Relaxed structures: P63mc MgTe(10-10) on Pmn21 Cu3AsS4(010)

4 cells of MgTe(10-10) on 3 of Cu3AsS4(010), with [0001] along [100]; the film is strained by +0.6% and −1.4% in the plane and +0.3% along its normal. The learned potential PET-MAD placed the film on the substrate, for up to three pairs of terminations. DFT then relaxed up to 6 Å on each side of the interface, with the rest of the substrate held and the rest of the film rigid, and the same atoms of each slab alone.

The interface (24 As, 72 Cu, 40 Mg, 96 S and 40 Te atoms), relaxed in r2SCAN+rVV10:
272
Lattice="0 7.3351 0 -18.3221 0 0 0 0 57.6" pbc="T T F"
S -17.653 1.859 7.244
S -11.546 1.859 7.244
S -5.438 1.859 7.244
S -17.652 5.47 7.246
S -11.544 5.47 7.246
S -5.437 5.47 7.246
Cu -15.597 1.772 7.962
Cu -9.489 1.772 7.962
Cu -3.382 1.772 7.962
Cu -15.596 5.554 7.962
Cu -9.488 5.554 7.962
Cu -3.381 5.554 7.962
S -14.497 3.664 8.221
S -8.39 3.664 8.221
S -2.282 3.664 8.221
As -12.243 3.664 8.327
As -6.136 3.664 8.327
As -0.029 3.664 8.327
Cu -18.244 7.332 8.454
Cu -12.137 7.332 8.454
Cu -6.029 7.332 8.454
S -14.44 7.331 8.56
S -8.333 7.331 8.56
S -2.226 7.331 8.56
S -17.569 3.672 10.448
Cu -15.29 3.666 10.396
S -11.462 3.672 10.448
Cu -9.183 3.666 10.396
S -5.355 3.672 10.448
Cu -3.075 3.666 10.396
S -17.523 7.334 10.625
As -15.28 7.333 10.64
S -11.416 7.334 10.625
As -9.173 7.333 10.64
S -5.309 7.334 10.625
As -3.065 7.333 10.64
S -14.515 1.86 11.632
Cu -12.258 1.872 11.565
S -8.408 1.86 11.632
Cu -6.151 1.872 11.565
S -2.3 1.86 11.632
Cu -0.043 1.872 11.565
S -14.518 5.471 11.632
Cu -12.26 5.469 11.57
S -8.411 5.471 11.632
Cu -6.153 5.469 11.57
S -2.304 5.471 11.632
Cu -0.045 5.469 11.57
S -17.569 1.839 13.697
S -11.461 1.839 13.697
S -5.354 1.839 13.697
S -17.569 5.497 13.697
S -11.461 5.497 13.697
S -5.354 5.497 13.697
Cu -15.312 1.821 13.756
Cu -9.205 1.821 13.756
Cu -3.098 1.821 13.756
Cu -15.312 5.515 13.756
Cu -9.205 5.515 13.756
Cu -3.098 5.515 13.756
S -14.451 3.668 14.74
S -8.344 3.668 14.74
S -2.236 3.668 14.74
S -14.49 0 14.848
Cu -12.221 0 14.841
S -8.382 0 14.848
Cu -6.113 0 14.841
S -2.275 0 14.848
Cu -0.006 0 14.841
As -12.213 3.668 14.767
As -6.106 3.668 14.767
As 0.002 3.668 14.767
As -15.267 0 16.938
As -9.159 0 16.938
As -3.052 0 16.938
S -17.543 3.668 16.857
Cu -15.274 3.668 16.863
S -11.436 3.668 16.857
Cu -9.167 3.668 16.863
S -5.329 3.668 16.857
Cu -3.06 3.668 16.863
S -17.505 0 16.965
S -11.397 0 16.965
S -5.29 0 16.965
Cu -12.258 1.847 17.949
Cu -6.151 1.847 17.949
Cu -0.044 1.847 17.949
Cu -12.258 5.488 17.949
Cu -6.151 5.488 17.949
Cu -0.044 5.488 17.949
S -14.515 1.829 18.008
S -8.408 1.829 18.008
S -2.3 1.829 18.008
S -14.515 5.506 18.008
S -8.408 5.506 18.008
S -2.3 5.506 18.008
S -17.569 1.839 20.08
Cu -15.312 1.821 20.139
S -11.461 1.839 20.08
Cu -9.205 1.821 20.139
S -5.354 1.839 20.08
Cu -3.098 1.821 20.139
S -17.569 5.497 20.08
Cu -15.312 5.515 20.139
S -11.461 5.497 20.08
Cu -9.205 5.515 20.139
S -5.354 5.497 20.08
Cu -3.098 5.515 20.139
S -14.451 3.668 21.123
As -12.213 3.668 21.15
S -8.344 3.668 21.123
As -6.106 3.668 21.15
S -2.236 3.668 21.123
As 0.002 3.668 21.15
S -14.49 0 21.231
Cu -12.221 0 21.224
S -8.382 0 21.231
Cu -6.113 0 21.224
S -2.275 0 21.231
Cu -0.006 0 21.224
S -17.543 3.668 23.239
Cu -15.274 3.668 23.246
S -11.436 3.668 23.239
Cu -9.167 3.668 23.246
S -5.329 3.668 23.239
Cu -3.06 3.668 23.246
S -17.505 0 23.348
As -15.267 0 23.321
S -11.397 0 23.348
As -9.159 0 23.321
S -5.29 0 23.348
As -3.052 0 23.321
Cu -12.258 1.847 24.331
Cu -6.151 1.847 24.331
Cu -0.044 1.847 24.331
Cu -12.258 5.488 24.331
Cu -6.151 5.488 24.331
Cu -0.044 5.488 24.331
S -14.515 1.829 24.391
S -8.408 1.829 24.391
S -2.3 1.829 24.391
S -14.515 5.506 24.391
S -8.408 5.506 24.391
S -2.3 5.506 24.391
S -17.578 1.801 26.471
Cu -15.321 1.816 26.517
S -11.484 1.822 26.49
Cu -9.232 1.829 26.508
S -5.367 1.767 26.489
Cu -3.111 1.806 26.519
Cu -15.358 5.381 26.514
S -17.604 5.524 26.477
Cu -9.258 5.506 26.501
S -5.355 5.543 26.461
Cu -3.097 5.496 26.519
S -11.509 5.557 26.48
As -6.105 3.661 27.44
S -2.247 3.647 27.496
As -18.313 3.655 27.515
As -12.245 3.682 27.508
S -8.355 3.673 27.452
S -14.553 7.255 27.501
S -14.495 3.608 27.613
S -8.409 7.327 27.557
S -2.272 7.324 27.571
Cu -18.299 0.019 27.737
Cu -12.278 0.036 27.727
Cu -6.138 7.302 27.752
S -5.312 3.7 29.512
As -9.192 0.167 29.638
As -15.14 0.396 29.616
Cu -3.018 3.588 29.637
S -17.474 3.738 29.608
Cu -9.135 3.705 29.575
S -11.423 3.805 29.575
As -3.074 0.011 29.659
Cu -15.189 3.659 29.802
S -17.457 0.303 29.873
S -11.451 0.35 29.914
S -5.371 0.06 29.982
Cu -0.098 5.706 30.003
Cu -12.409 5.741 30.052
Cu -6.451 5.507 30.191
S -14.56 5.744 30.619
S -8.367 1.867 30.715
S -2.232 5.511 30.664
S -8.595 5.604 30.738
S -2.418 1.735 30.836
Cu -6.147 2.008 30.781
Cu -0.227 2.148 30.787
Cu -12.198 2.237 31.063
S -14.425 2.264 31.479
Mg -10.039 5.989 32.939
Mg -1.163 6.12 32.915
Mg -5.645 6.167 32.893
Te -10.508 3.287 33.009
Te -5.678 3.362 32.982
Mg -14.71 6.329 32.978
Te -0.84 3.376 33.118
Te -14.717 3.523 33.626
Mg -8.068 2.519 34.218
Mg -3.284 2.515 34.204
Te -17.116 7.006 34.204
Te -12.356 7.019 34.254
Te -7.875 7.061 34.309
Te -3.39 7.052 34.275
Mg -17.079 2.4 34.539
Mg -12.418 2.407 34.675
Te -7.932 3.336 36.916
Te -3.33 3.332 36.912
Mg -3.344 6.12 36.941
Mg -17.081 6.191 36.914
Mg -12.482 6.202 36.93
Mg -7.908 6.121 36.957
Te -17.069 3.412 37.087
Te -12.492 3.443 37.18
Mg -14.784 2.463 38.288
Mg -10.204 2.463 38.288
Mg -5.623 2.463 38.288
Mg -1.043 2.463 38.288
Te -14.784 7.019 38.289
Te -10.204 7.019 38.289
Te -5.623 7.019 38.289
Te -1.043 7.019 38.289
Te -14.784 3.351 40.929
Te -10.204 3.351 40.929
Te -5.623 3.351 40.929
Te -1.043 3.351 40.929
Mg -14.784 6.131 40.929
Mg -10.204 6.131 40.929
Mg -5.623 6.131 40.929
Mg -1.043 6.131 40.929
Mg -17.075 2.463 42.245
Mg -12.494 2.463 42.245
Mg -7.913 2.463 42.245
Mg -3.333 2.463 42.245
Te -17.075 7.019 42.245
Te -12.494 7.019 42.245
Te -7.913 7.019 42.245
Te -3.333 7.019 42.245
Te -17.075 3.351 44.885
Te -12.494 3.351 44.885
Te -7.913 3.351 44.885
Te -3.333 3.351 44.885
Mg -17.075 6.131 44.885
Mg -12.494 6.131 44.885
Mg -7.913 6.131 44.885
Mg -3.333 6.131 44.885
Mg -14.786 2.422 46.141
Mg -10.206 2.422 46.141
Mg -5.625 2.422 46.141
Mg -1.044 2.422 46.141
Te -14.784 6.982 46.236
Te -10.204 6.982 46.236
Te -5.623 6.982 46.236
Te -1.043 6.982 46.236
Te -14.782 3.3 48.803
Te -10.202 3.3 48.803
Te -5.621 3.3 48.803
Te -1.041 3.3 48.803
Mg -14.785 6.149 48.958
Mg -10.204 6.149 48.958
Mg -5.624 6.149 48.958
Mg -1.043 6.149 48.958
Mg -17.073 1.947 49.506
Mg -12.493 1.947 49.506
Mg -7.912 1.947 49.506
Mg -3.332 1.947 49.506
Te -17.076 6.779 50.385
Te -12.495 6.779 50.385
Te -7.915 6.779 50.385
Te -3.334 6.779 50.385

The strained slab of P63mc MgTe(10-10) alone (40 Mg and 40 Te atoms), relaxed in r2SCAN+rVV10:
80
Lattice="0 7.3351 0 -18.3221 0 0 0 0 30.72" pbc="T T F"
Te -14.788 3.105 6.561
Te -10.207 3.104 6.561
Te -5.626 3.104 6.561
Te -1.046 3.105 6.561
Mg -14.786 5.607 7.441
Mg -10.205 5.606 7.442
Mg -5.624 5.607 7.442
Mg -1.044 5.608 7.441
Mg -17.077 2.472 7.987
Mg -12.497 2.472 7.987
Mg -7.916 2.472 7.987
Mg -3.336 2.472 7.987
Te -17.076 6.959 8.144
Te -12.495 6.959 8.144
Te -7.914 6.958 8.144
Te -3.333 6.958 8.145
Te -17.077 3.304 10.713
Te -12.496 3.304 10.713
Te -7.916 3.304 10.713
Te -3.335 3.304 10.713
Mg -17.079 6.078 10.805
Mg -12.498 6.078 10.805
Mg -7.918 6.078 10.805
Mg -3.337 6.078 10.805
Mg -14.787 2.454 12.062
Mg -10.206 2.454 12.062
Mg -5.626 2.454 12.062
Mg -1.045 2.454 12.062
Te -14.787 7.01 12.062
Te -10.206 7.01 12.062
Te -5.626 7.01 12.062
Te -1.045 7.01 12.062
Te -14.787 3.343 14.702
Te -10.206 3.343 14.702
Te -5.626 3.343 14.702
Te -1.045 3.343 14.702
Mg -14.787 6.122 14.702
Mg -10.206 6.122 14.702
Mg -5.626 6.122 14.702
Mg -1.045 6.122 14.702
Mg -17.077 2.454 16.018
Mg -12.496 2.454 16.018
Mg -7.916 2.454 16.018
Mg -3.335 2.454 16.018
Te -17.077 7.01 16.019
Te -12.496 7.01 16.019
Te -7.916 7.01 16.019
Te -3.335 7.01 16.019
Te -17.077 3.343 18.659
Te -12.496 3.343 18.659
Te -7.916 3.343 18.659
Te -3.335 3.343 18.659
Mg -17.077 6.122 18.659
Mg -12.496 6.122 18.659
Mg -7.916 6.122 18.659
Mg -3.335 6.122 18.659
Mg -14.788 2.414 19.915
Mg -10.208 2.414 19.915
Mg -5.627 2.414 19.915
Mg -1.047 2.414 19.915
Te -14.787 6.974 20.009
Te -10.206 6.974 20.009
Te -5.626 6.974 20.009
Te -1.045 6.974 20.009
Te -14.785 3.291 22.576
Te -10.204 3.291 22.576
Te -5.623 3.291 22.576
Te -1.043 3.291 22.576
Mg -14.787 6.14 22.731
Mg -10.207 6.14 22.731
Mg -5.626 6.14 22.731
Mg -1.046 6.14 22.731
Mg -17.076 1.938 23.279
Mg -12.495 1.938 23.279
Mg -7.915 1.938 23.279
Mg -3.334 1.938 23.279
Te -17.078 6.77 24.159
Te -12.498 6.77 24.159
Te -7.917 6.77 24.159
Te -3.337 6.77 24.159
